Relaxed crystal structures

CsBiCl6 (R-3), relaxed in r2SCAN+rVV10:
{"group": "R-3", "cell": {"a": 9.6, "c": 8.922}, "sites": [["Bi", "3a", 0, 0, 0], ["Cs", "3b", 0, 0, 0.5], ["Cl", "18f", 0.1789, 0.9471, 0.1648]]}

Zr2Co2BiSb (P-4m2), relaxed in r2SCAN+rVV10:
{"group": "P-4m2", "cell": {"a": 4.316, "c": 6.105}, "sites": [["Bi", "1a", 0, 0, 0], ["Sb", "1c", 0.5, 0.5, 0.5], ["Zr", "1b", 0.5, 0.5, 0], ["Zr", "1d", 0, 0, 0.5], ["Co", "2g", 0, 0.5, 0.2564]]}
